Relaxed crystal structures

InRhO4 (P21/c), relaxed in r2SCAN:
{"group": "P2_1/c", "cell": {"a": 5.683, "b": 4.72, "c": 5.524, "beta": 109.3}, "sites": [["In", "2a", 0, 0, 0], ["Rh", "2d", 0.5, 0, 0.5], ["O", "4e", 0.1685, 0.1586, 0.3752], ["O", "4e", 0.3704, 0.7099, 0.6742]]}

Pd5Hg2In4 (I4/mmm), relaxed in r2SCAN:
{"group": "I4/mmm", "cell": {"a": 3.269, "c": 37.067}, "sites": [["Pd", "2a", 0, 0, 0], ["Pd", "4e", 0, 0, 0.0879], ["Pd", "4e", 0, 0, 0.1729], ["In", "4e", 0, 0, 0.456], ["In", "4e", 0, 0, 0.368], ["Hg", "4e", 0, 0, 0.2789]]}

Pt3AuHgIn (C2/m), relaxed in r2SCAN:
{"group": "C2/m", "cell": {"a": 10.038, "b": 5.794, "c": 14.179, "beta": 90.44}, "sites": [["In", "4i", 0.6668, 0, 0.0816], ["Pt", "4i", 0.1701, 0, 0.0783], ["Pt", "8j", 0.9172, 0.252, 0.0797], ["In", "4i", 0.0062, 0, 0.2331], ["Pt", "4i", 0.5038, 0, 0.242], ["Pt", "8j", 0.253, 0.2519, 0.2414], ["Hg", "4i", 0.3337, 0, 0.4032], ["Hg", "4i", 0.8282, 0, 0.4121], ["Au", "8j", 0.5806, 0.2515, 0.4106]]}

MnPd12Au8In3 (P3m1), relaxed in r2SCAN:
{"group": "P3m1", "cell": {"a": 5.694, "c": 13.982}, "sites": [["Mn", "1a", 0, 0, 0.0059], ["Pd", "3d", 0.4995, 0.5005, -0.0002], ["In", "1c", "2/3", "1/3", 0.16], ["Pd", "3d", 0.1662, 0.8338, 0.1612], ["In", "1b", "1/3", "2/3", 0.3272], ["Pd", "3d", 0.8322, 0.1678, 0.3243], ["In", "1a", 0, 0, 0.4824], ["Pd", "3d", 0.5004, 0.4996, 0.4903], ["Au", "1c", "2/3", "1/3", 0.6567], ["Au", "3d", 0.1669, 0.8331, 0.6586], ["Au", "1b", "1/3", "2/3", 0.8356], ["Au", "3d", 0.8341, 0.1659, 0.8356]]}

Pd5Au3InSn (C2/m), relaxed in r2SCAN:
{"group": "C2/m", "cell": {"a": 9.813, "b": 5.777, "c": 23.57, "beta": 96.67}, "sites": [["Sn", "4i", 0.3481, 0, 0.0498], ["Pd", "4i", 0.8458, 0, 0.0485], ["Pd", "8j", 0.5977, 0.2496, 0.0487], ["Sn", "4i", 0.0382, 0, 0.1445], ["Pd", "4i", 0.5422, 0, 0.1466], ["Pd", "8j", 0.2921, 0.2502, 0.1474], ["In", "4i", 0.7424, 0, 0.2455], ["Au", "4i", 0.2487, 0, 0.2465], ["Pd", "8j", 0.9974, 0.2473, 0.2451], ["In", "4i", 0.4578, 0, 0.3433], ["Au", "4i", 0.9565, 0, 0.3451], ["Pd", "8j", 0.706, 0.2496, 0.3457], ["Au", "4i", 0.1529, 0, 0.4469], ["Au", "4i", 0.653, 0, 0.447], ["Au", "8j", 0.4018, 0.2502, 0.4481]]}

Pd10AgAu5In2Sn2 (C2/m), relaxed in r2SCAN:
{"group": "C2/m", "cell": {"a": 9.813, "b": 5.772, "c": 23.566, "beta": 96.69}, "sites": [["Sn", "4i", 0.3482, 0, 0.0499], ["Pd", "4i", 0.8456, 0, 0.0484], ["Pd", "8j", 0.5976, 0.2496, 0.0488], ["Sn", "4i", 0.0381, 0, 0.1446], ["Pd", "4i", 0.5425, 0, 0.1468], ["Pd", "8j", 0.2922, 0.2503, 0.1474], ["In", "4i", 0.7424, 0, 0.2458], ["Au", "4i", 0.2488, 0, 0.2465], ["Pd", "8j", 0.9974, 0.2472, 0.2453], ["In", "4i", 0.4574, 0, 0.3435], ["Au", "4i", 0.9563, 0, 0.3453], ["Pd", "8j", 0.7053, 0.2493, 0.3461], ["Au", "4i", 0.154, 0, 0.4472], ["Ag", "4i", 0.6555, 0, 0.4488], ["Au", "8j", 0.4033, 0.2497, 0.448]]}

Ti2Pd10AgAu5In2 (C2/m), relaxed in r2SCAN:
{"group": "C2/m", "cell": {"a": 9.698, "b": 5.698, "c": 23.417, "beta": 96.88}, "sites": [["Ti", "4i", 0.3511, 0, 0.0504], ["Pd", "4i", 0.8485, 0, 0.0477], ["Pd", "8j", 0.5986, 0.2503, 0.0474], ["Ti", "4i", 0.0385, 0, 0.1416], ["Pd", "4i", 0.5421, 0, 0.1415], ["Pd", "8j", 0.2957, 0.2469, 0.1416], ["In", "4i", 0.7436, 0, 0.2427], ["Au", "4i", 0.2445, 0, 0.2396], ["Pd", "8j", 0.9968, 0.2454, 0.2388], ["In", "4i", 0.4558, 0, 0.3408], ["Au", "4i", 0.9563, 0, 0.3418], ["Pd", "8j", 0.7048, 0.2504, 0.3428], ["Au", "4i", 0.1544, 0, 0.4464], ["Ag", "4i", 0.6556, 0, 0.4472], ["Au", "8j", 0.4037, 0.2499, 0.4469]]}

Ti4Pd20AgAu11In4 (P2/m), relaxed in r2SCAN:
{"group": "P2/m", "cell": {"a": 9.705, "b": 5.699, "c": 23.416, "beta": 96.93}, "sites": [["Ti", "2m", 0.3511, 0, 0.0503], ["Ti", "2n", 0.8511, 0.5, 0.0503], ["Pd", "2m", 0.8486, 0, 0.0477], ["Pd", "2n", 0.3486, 0.5, 0.0477], ["Pd", "4o", 0.5987, 0.2504, 0.0474], ["Pd", "4o", 0.0987, 0.2497, 0.0474], ["Ti", "2m", 0.0388, 0, 0.1417], ["Ti", "2n", 0.5388, 0.5, 0.1416], ["Pd", "2m", 0.5421, 0, 0.1415], ["Pd", "2n", 0.0422, 0.5, 0.1415], ["Pd", "4o", 0.2958, 0.2466, 0.1416], ["Pd", "4o", 0.796, 0.2531, 0.1415], ["In", "2m", 0.744, 0, 0.2425], ["In", "2n", 0.244, 0.5, 0.2424], ["Au", "2m", 0.2448, 0, 0.2397], ["Au", "2n", 0.7448, 0.5, 0.2395], ["Pd", "4o", 0.997, 0.2454, 0.2387], ["Pd", "4o", 0.4972, 0.2545, 0.2386], ["In", "2m", 0.4569, 0, 0.3407], ["In", "2n", 0.9565, 0.5, 0.3408], ["Au", "2m", 0.9566, 0, 0.3418], ["Au", "2n", 0.4577, 0.5, 0.3416], ["Pd", "4o", 0.7056, 0.2505, 0.3426], ["Pd", "4o", 0.2059, 0.2493, 0.3424], ["Au", "2m", 0.154, 0, 0.4463], ["Au", "2n", 0.6537, 0.5, 0.4461], ["Ag", "2m", 0.6547, 0, 0.4471], ["Au", "2n", 0.1544, 0.5, 0.4454], ["Au", "4o", 0.4039, 0.2495, 0.4469], ["Au", "4o", 0.9023, 0.2494, 0.447]]}

Ti4Pd20AgAu11In4 (P-1), relaxed in r2SCAN:
{"group": "P-1", "cell": {"a": 9.705, "b": 5.701, "c": 23.398, "alpha": 89.97, "beta": 96.76, "gamma": 89.99}, "sites": [["Ti", "2i", 0.3508, -0.0002, 0.0503], ["Ti", "2i", 0.8507, 0.4999, 0.0503], ["Pd", "2i", 0.8483, 0, 0.0477], ["Pd", "2i", 0.3483, 0.4998, 0.0478], ["Pd", "2i", 0.5983, 0.2502, 0.0474], ["Pd", "2i", 0.5984, 0.7495, 0.0474], ["Pd", "2i", 0.0984, 0.2495, 0.0474], ["Pd", "2i", 0.0985, 0.7503, 0.0474], ["Ti", "2i", 0.0377, -0.0003, 0.1417], ["Ti", "2i", 0.5379, 0.4995, 0.1416], ["Pd", "2i", 0.5411, -0.0001, 0.1415], ["Pd", "2i", 0.041, 0.4997, 0.1415], ["Pd", "2i", 0.2948, 0.2465, 0.1417], ["Pd", "2i", 0.295, 0.7529, 0.1417], ["Pd", "2i", 0.7947, 0.2533, 0.1415], ["Pd", "2i", 0.7949, 0.7466, 0.1416], ["In", "2i", 0.7424, -0.0005, 0.2424], ["In", "2i", 0.2425, 0.4993, 0.2425], ["Au", "2i", 0.243, -0.0006, 0.2397], ["Au", "2i", 0.7431, 0.4997, 0.2397], ["Pd", "2i", 0.995, 0.2444, 0.2386], ["Pd", "2i", 0.9953, 0.7537, 0.2387], ["Pd", "2i", 0.4954, 0.2547, 0.2388], ["Pd", "2i", 0.4956, 0.7454, 0.2388], ["In", "2i", 0.4553, -0.0014, 0.3407], ["In", "2i", 0.9554, 0.4992, 0.3408], ["Au", "2i", 0.9554, -0.0007, 0.3419], ["Au", "2i", 0.4554, 0.498, 0.3424], ["Pd", "2i", 0.7042, 0.2507, 0.3423], ["Pd", "2i", 0.7044, 0.7488, 0.3427], ["Pd", "2i", 0.2046, 0.2481, 0.3424], ["Pd", "2i", 0.2041, 0.7497, 0.3423], ["Au", "2i", 0.1523, 0.0018, 0.4459], ["Au", "2i", 0.6507, 0.501, 0.4464], ["Au", "2i", 0.6506, 0.0023, 0.4455], ["Au", "2i", 0.1521, 0.5008, 0.4453], ["Ag", "2i", 0.401, 0.2528, 0.4486], ["Au", "2i", 0.4003, 0.7521, 0.4467], ["Au", "2i", 0.9005, 0.2506, 0.4472], ["Au", "2i", 0.9002, 0.7512, 0.4474]]}

Ti4Pd20AgAu11In4 (P4/mmm), relaxed in r2SCAN:
{"group": "P4/mmm", "cell": {"a": 4.07, "c": 38.771}, "sites": [["Ag", "1a", 0, 0, 0], ["In", "2g", 0, 0, 0.099], ["In", "2g", 0, 0, 0.2012], ["Ti", "2g", 0, 0, 0.3017], ["Ti", "2g", 0, 0, 0.4041], ["Au", "1b", 0, 0, 0.5], ["Au", "1c", 0.5, 0.5, 0], ["Au", "2h", 0.5, 0.5, 0.1018], ["Au", "2h", 0.5, 0.5, 0.2043], ["Au", "2h", 0.5, 0.5, 0.3041], ["Au", "2h", 0.5, 0.5, 0.4], ["Au", "1d", 0.5, 0.5, 0.5], ["Pd", "4i", 0, 0.5, 0.0508], ["Pd", "4i", 0, 0.5, 0.1521], ["Pd", "4i", 0, 0.5, 0.2558], ["Pd", "4i", 0, 0.5, 0.3521], ["Pd", "4i", 0, 0.5, 0.4478]]}

Ti4Pd20AgAu11In4 (P2), relaxed in r2SCAN:
{"group": "P2", "cell": {"a": 9.651, "b": 5.758, "c": 23.222, "beta": 96.08}, "sites": [["Ti", "2e", 0.0397, 0, 0.1467], ["Ti", "2e", 0.0418, 0.5001, 0.6472], ["Ti", "2e", 0.3506, 0.9899, 0.0537], ["Ti", "2e", 0.3529, 0.4901, 0.5546], ["Pd", "2e", 0.0002, 0.7577, 0.7504], ["Pd", "2e", 0.001, 0.2577, 0.7502], ["Pd", "2e", 0.1045, 0.7727, 0.0524], ["Pd", "2e", 0.1061, 0.2726, 0.5528], ["Pd", "2e", 0.1471, 0.5076, 0.4496], ["Pd", "2e", 0.1485, 0.0075, 0.9498], ["Pd", "2e", 0.1943, 0.2651, 0.3501], ["Pd", "2e", 0.1939, 0.7516, 0.3501], ["Pd", "2e", 0.1957, 0.2518, 0.8504], ["Pd", "2e", 0.196, 0.7651, 0.8505], ["Pd", "2e", 0.2949, 0.2452, 0.1479], ["Pd", "2e", 0.2966, 0.7452, 0.6484], ["Pd", "2e", 0.2966, 0.764, 0.149], ["Pd", "2e", 0.2981, 0.2646, 0.6494], ["Pd", "2e", 0.401, 0.2678, 0.4524], ["Pd", "2e", 0.4017, 0.7675, 0.9522], ["Pd", "2e", 0.4546, 0.5084, 0.3531], ["Pd", "2e", 0.4564, 0.0084, 0.8534], ["Pd", "2e", 0.4986, 0.2598, 0.2491], ["Pd", "2e", 0.4999, 0.7596, 0.2504], ["Ag", "2e", 0.1477, 0.5166, 0.9501], ["Au", "2e", 0.0497, 0.5077, 0.151], ["Au", "2e", 0.052, 0.0077, 0.6519], ["Au", "2e", 0.1021, 0.2511, 0.0507], ["Au", "2e", 0.1041, 0.7499, 0.5511], ["Au", "2e", 0.147, 0.0172, 0.45], ["Au", "2e", 0.2436, 0.0079, 0.2472], ["Au", "2e", 0.2449, 0.5079, 0.7476], ["Au", "2e", 0.3495, 0.5084, 0.0504], ["Au", "2e", 0.3516, 0.0083, 0.5511], ["Au", "2e", 0.3967, 0.7459, 0.4516], ["Au", "2e", 0.3971, 0.2467, 0.9516], ["In", "2e", 0.2524, 0.5075, 0.2531], ["In", "2e", 0.254, 0.0075, 0.7534], ["In", "2e", 0.4486, 0.0124, 0.3483], ["In", "2e", 0.4498, 0.5124, 0.8488]]}
